Relaxed structures from a DFT study of Ti(CH3CH(CH2)CH3)F3 adsorbed on Al-terminated Al3Ti(110)

They can include metastable forms and reference structures, such as a clean host or a free molecule. Learned potentials proposed many of the starting structures, and made any amorphous part.

A slab (Al66C4F3H9Ti19), relaxed in rev-vdW-DF2 with the first 48 atoms held:
101
Lattice="10.842 0 0 -2.7105 12.9145 0 0 0 27.5" pbc="T T F"
Al 1.355 2.152 6
Al 4.066 2.152 6
Al 6.776 2.152 6
Al 9.487 2.152 6
Al -1.355 6.457 6
Al 1.355 6.457 6
Al 4.066 6.457 6
Al 6.776 6.457 6
Al -1.355 10.762 6
Al 1.355 10.762 6
Al 4.066 10.762 6
Al 6.776 10.762 6
Al 0 0 7.355
Ti 2.711 0 7.355
Al 5.421 0 7.355
Ti 8.132 0 7.355
Ti 0 4.305 7.355
Al 2.71 4.305 7.355
Ti 5.421 4.305 7.355
Al 8.132 4.305 7.355
Al 0 8.61 7.355
Ti 2.711 8.61 7.355
Al 5.421 8.61 7.355
Ti 8.131 8.61 7.355
Al 1.355 2.152 8.71
Al 4.066 2.152 8.71
Al 6.776 2.152 8.71
Al 9.487 2.152 8.71
Al -1.355 6.457 8.71
Al 1.355 6.457 8.71
Al 4.066 6.457 8.71
Al 6.776 6.457 8.71
Al -1.355 10.762 8.71
Al 1.355 10.762 8.71
Al 4.066 10.762 8.71
Al 6.776 10.762 8.71
Ti 0 0 10.066
Al 2.711 0 10.066
Ti 5.421 0 10.066
Al 8.132 0 10.066
Al 0 4.305 10.066
Ti 2.71 4.305 10.066
Al 5.421 4.305 10.066
Ti 8.132 4.305 10.066
Ti 0 8.61 10.066
Al 2.711 8.61 10.066
Ti 5.421 8.61 10.066
Al 8.131 8.61 10.066
Al 6.773 2.143 11.412
Al 1.358 2.159 11.413
Al 4.064 2.151 11.416
Al 9.486 2.153 11.412
Al 1.352 6.456 11.406
Al 4.069 6.456 11.407
Al 6.778 6.451 11.38
Al 9.484 6.45 11.382
Al -1.358 10.767 11.357
Al 1.355 10.765 11.423
Al 4.071 10.763 11.401
Al 6.779 10.767 11.381
Ti -0.002 4.329 12.796
Ti 5.425 4.322 12.795
Ti 2.704 8.62 12.774
Ti 8.13 8.61 12.753
Ti -0.001 12.893 12.787
Ti 5.426 12.889 12.794
Al -0.018 8.605 12.893
Al 5.433 8.609 12.884
Al 0.005 0.034 12.952
Al 8.131 4.279 12.954
Al 2.711 4.368 13.047
Al 2.708 12.844 13.036
Al 6.812 6.449 14.014
Al 9.451 6.453 14.017
Al -1.377 10.77 13.97
Al 6.824 10.768 14.011
Al 4.065 2.145 14.064
Al 6.772 2.144 14.065
Al 1.365 2.16 14.066
Al 9.488 2.153 14.071
Al 1.29 6.489 14.139
Al 4.144 10.744 14.133
Al 4.13 6.482 14.152
Al 1.317 10.702 14.198
Ti 2.709 8.64 15.416
F 1.38 7.218 15.871
F 4.02 7.17 15.876
F 4.08 10.039 15.864
H -0.749 9.647 16.122
C 1.324 10.297 16.36
H 1.642 11.35 16.505
H -0.718 12.163 16.505
C -0.109 10.095 16.916
H 2.029 9.787 17.064
C -0.731 11.432 17.33
H -1.775 11.301 17.653
H 0.268 8.128 17.805
C -0.138 9.108 18.089
H -0.166 11.869 18.17
H -1.169 8.96 18.443
H 0.455 9.5 18.932

A slab (Al66C4F3H9Ti19), relaxed in rev-vdW-DF2 with the first 48 atoms held:
101
Lattice="10.842 0 0 -2.7105 12.9145 0 0 0 27.5" pbc="T T F"
Al 1.355 2.152 6
Al 4.066 2.152 6
Al 6.776 2.152 6
Al 9.487 2.152 6
Al -1.355 6.457 6
Al 1.355 6.457 6
Al 4.066 6.457 6
Al 6.776 6.457 6
Al -1.355 10.762 6
Al 1.355 10.762 6
Al 4.066 10.762 6
Al 6.776 10.762 6
Al 0 0 7.355
Ti 2.711 0 7.355
Al 5.421 0 7.355
Ti 8.132 0 7.355
Ti 0 4.305 7.355
Al 2.71 4.305 7.355
Ti 5.421 4.305 7.355
Al 8.132 4.305 7.355
Al 0 8.61 7.355
Ti 2.711 8.61 7.355
Al 5.421 8.61 7.355
Ti 8.131 8.61 7.355
Al 1.355 2.152 8.71
Al 4.066 2.152 8.71
Al 6.776 2.152 8.71
Al 9.487 2.152 8.71
Al -1.355 6.457 8.71
Al 1.355 6.457 8.71
Al 4.066 6.457 8.71
Al 6.776 6.457 8.71
Al -1.355 10.762 8.71
Al 1.355 10.762 8.71
Al 4.066 10.762 8.71
Al 6.776 10.762 8.71
Ti 0 0 10.066
Al 2.711 0 10.066
Ti 5.421 0 10.066
Al 8.132 0 10.066
Al 0 4.305 10.066
Ti 2.71 4.305 10.066
Al 5.421 4.305 10.066
Ti 8.132 4.305 10.066
Ti 0 8.61 10.066
Al 2.711 8.61 10.066
Ti 5.421 8.61 10.066
Al 8.131 8.61 10.066
Al 1.352 2.147 11.368
Al 9.491 2.147 11.379
Al 4.065 2.153 11.422
Al 6.782 2.152 11.401
Al -1.353 6.463 11.382
Al 1.352 6.464 11.38
Al 4.062 6.458 11.405
Al 6.779 6.459 11.409
Al -1.355 10.763 11.412
Al 1.357 10.77 11.412
Al 4.066 10.764 11.415
Al 6.774 10.754 11.412
Ti 2.71 0.03 12.791
Ti 8.138 0.019 12.793
Ti 0.002 4.304 12.757
Ti 5.42 4.299 12.77
Ti 2.709 8.594 12.796
Ti 8.136 8.585 12.797
Al 2.696 4.306 12.883
Al 8.147 4.308 12.886
Al 8.134 12.885 12.947
Al 5.42 0.07 13.034
Al 5.422 8.546 13.046
Al 0.003 8.64 12.956
Al 1.332 2.146 13.989
Al 9.533 2.145 14.012
Al -1.317 6.465 14.016
Al 1.322 6.466 14.012
Al 6.855 2.171 14.135
Al 4.002 6.425 14.141
Al -1.351 10.766 14.072
Al 1.363 10.777 14.065
Al 4.069 10.766 14.064
Al 6.772 10.757 14.067
Al 4.036 2.219 14.185
Al 6.843 6.429 14.155
Ti 5.424 4.266 15.414
F 6.784 2.884 15.874
F 4.094 5.707 15.864
F 6.731 5.742 15.878
H 5.553 0.428 16.267
H 3.081 0.724 16.291
C 3.889 2.739 16.307
H 2.929 3.289 16.323
C 3.693 1.35 16.971
H 4.533 3.292 17.046
C 5.014 0.619 17.209
H 2.122 12.561 17.69
H 5.681 1.205 17.862
H 1.931 1.985 18.102
C 2.905 1.503 18.277
H 2.722 0.52 18.739
H 3.464 2.119 19.001

A slab (Al66C4F3H9Ti19), relaxed in rev-vdW-DF2 with the first 48 atoms held:
101
Lattice="10.842 0 0 -2.7105 12.9145 0 0 0 27.5" pbc="T T F"
Al 1.355 2.152 6
Al 4.066 2.152 6
Al 6.776 2.152 6
Al 9.487 2.152 6
Al -1.355 6.457 6
Al 1.355 6.457 6
Al 4.066 6.457 6
Al 6.776 6.457 6
Al -1.355 10.762 6
Al 1.355 10.762 6
Al 4.066 10.762 6
Al 6.776 10.762 6
Al 0 0 7.355
Ti 2.711 0 7.355
Al 5.421 0 7.355
Ti 8.132 0 7.355
Ti 0 4.305 7.355
Al 2.71 4.305 7.355
Ti 5.421 4.305 7.355
Al 8.132 4.305 7.355
Al 0 8.61 7.355
Ti 2.711 8.61 7.355
Al 5.421 8.61 7.355
Ti 8.131 8.61 7.355
Al 1.355 2.152 8.71
Al 4.066 2.152 8.71
Al 6.776 2.152 8.71
Al 9.487 2.152 8.71
Al -1.355 6.457 8.71
Al 1.355 6.457 8.71
Al 4.066 6.457 8.71
Al 6.776 6.457 8.71
Al -1.355 10.762 8.71
Al 1.355 10.762 8.71
Al 4.066 10.762 8.71
Al 6.776 10.762 8.71
Ti 0 0 10.066
Al 2.711 0 10.066
Ti 5.421 0 10.066
Al 8.132 0 10.066
Al 0 4.305 10.066
Ti 2.71 4.305 10.066
Al 5.421 4.305 10.066
Ti 8.132 4.305 10.066
Ti 0 8.61 10.066
Al 2.711 8.61 10.066
Ti 5.421 8.61 10.066
Al 8.131 8.61 10.066
Al 1.353 2.152 11.405
Al 4.067 2.153 11.414
Al 6.779 2.16 11.373
Al 9.483 2.158 11.378
Al 4.063 6.449 11.412
Al -1.354 6.465 11.412
Al 1.354 6.457 11.415
Al 6.775 6.457 11.411
Al -1.357 10.76 11.413
Al 1.358 10.759 11.405
Al 4.07 10.754 11.381
Al 6.775 10.757 11.382
Ti 2.719 0.001 12.761
Ti 8.13 0.001 12.757
Ti -0.006 4.287 12.795
Ti 5.418 4.275 12.795
Ti 2.712 8.626 12.793
Ti 8.127 8.637 12.797
Al 8.127 4.333 12.948
Al 2.73 12.904 12.888
Al 8.119 12.913 12.885
Al 2.709 4.241 13.047
Al 5.419 8.581 12.953
Al -0.002 8.678 13.045
Al 6.794 2.16 13.996
Al 9.441 2.16 14.011
Al 4.1 10.753 14.015
Al 6.739 10.757 14.016
Al 1.284 2.128 14.135
Al 4.058 6.447 14.065
Al -1.352 6.466 14.065
Al 1.352 6.458 14.065
Al 6.772 6.456 14.069
Al 1.418 10.787 14.142
Al 4.084 2.079 14.154
Al -1.42 10.804 14.17
Ti 2.732 0.026 15.44
F 1.36 1.431 15.862
F 1.313 11.448 15.88
F -1.318 11.468 15.898
H 5.23 0.834 16.234
C 4.284 1.394 16.342
H 4.558 2.467 16.369
H 2.792 0.314 17.596
H 2.291 2.796 17.647
C 3.626 1.064 17.705
H 2.326 12.387 18.205
C 2.992 2.306 18.336
C 4.631 0.394 18.647
H 3.781 3.028 18.599
H 5.47 1.077 18.849
H 2.446 2.047 19.255
H 4.158 0.138 19.607

A slab (Al66C4F3H9Ti19), relaxed in rev-vdW-DF2 with the first 48 atoms held:
101
Lattice="10.842 0 0 -2.7105 12.9145 0 0 0 27.5" pbc="T T F"
Al 1.355 2.152 6
Al 4.066 2.152 6
Al 6.776 2.152 6
Al 9.487 2.152 6
Al -1.355 6.457 6
Al 1.355 6.457 6
Al 4.066 6.457 6
Al 6.776 6.457 6
Al -1.355 10.762 6
Al 1.355 10.762 6
Al 4.066 10.762 6
Al 6.776 10.762 6
Al 0 0 7.355
Ti 2.711 0 7.355
Al 5.421 0 7.355
Ti 8.132 0 7.355
Ti 0 4.305 7.355
Al 2.71 4.305 7.355
Ti 5.421 4.305 7.355
Al 8.132 4.305 7.355
Al 0 8.61 7.355
Ti 2.711 8.61 7.355
Al 5.421 8.61 7.355
Ti 8.131 8.61 7.355
Al 1.355 2.152 8.71
Al 4.066 2.152 8.71
Al 6.776 2.152 8.71
Al 9.487 2.152 8.71
Al -1.355 6.457 8.71
Al 1.355 6.457 8.71
Al 4.066 6.457 8.71
Al 6.776 6.457 8.71
Al -1.355 10.762 8.71
Al 1.355 10.762 8.71
Al 4.066 10.762 8.71
Al 6.776 10.762 8.71
Ti 0 0 10.066
Al 2.711 0 10.066
Ti 5.421 0 10.066
Al 8.132 0 10.066
Al 0 4.305 10.066
Ti 2.71 4.305 10.066
Al 5.421 4.305 10.066
Ti 8.132 4.305 10.066
Ti 0 8.61 10.066
Al 2.711 8.61 10.066
Ti 5.421 8.61 10.066
Al 8.131 8.61 10.066
Al 1.353 2.152 11.406
Al 4.067 2.153 11.414
Al 6.779 2.16 11.373
Al 9.484 2.159 11.379
Al 4.064 6.449 11.412
Al -1.354 6.465 11.412
Al 1.355 6.457 11.415
Al 6.775 6.457 11.411
Al -1.357 10.761 11.413
Al 1.358 10.759 11.405
Al 4.07 10.754 11.381
Al 6.775 10.757 11.382
Ti 2.72 0.002 12.761
Ti 8.131 0.002 12.757
Ti -0.006 4.287 12.795
Ti 5.418 4.274 12.795
Ti 2.712 8.626 12.793
Ti 8.127 8.637 12.797
Al 10.83 -0.001 12.886
Al 8.127 4.333 12.948
Al 2.731 12.904 12.886
Al 2.709 4.24 13.046
Al 5.419 8.581 12.953
Al -0.002 8.677 13.044
Al 6.795 2.16 13.997
Al 9.442 2.159 14.011
Al 4.101 10.753 14.015
Al 6.74 10.757 14.016
Al 1.285 2.128 14.137
Al 4.058 6.447 14.065
Al -1.352 6.466 14.065
Al 1.352 6.458 14.065
Al 6.773 6.456 14.069
Al 1.418 10.786 14.14
Al 4.085 2.078 14.153
Al -1.42 10.804 14.169
Ti 2.734 0.025 15.442
F 1.365 1.433 15.866
F 1.315 11.446 15.878
F -1.318 11.466 15.898
H 5.24 0.848 16.222
C 4.286 1.391 16.341
H 4.54 2.468 16.376
H 2.813 0.28 17.594
C 3.643 1.035 17.704
H 2.285 2.751 17.694
H 2.361 12.361 18.16
C 3.005 2.259 18.363
C 4.662 0.354 18.625
H 3.789 2.988 18.622
H 5.496 1.041 18.833
H 2.479 1.981 19.287
H 4.198 0.074 19.583
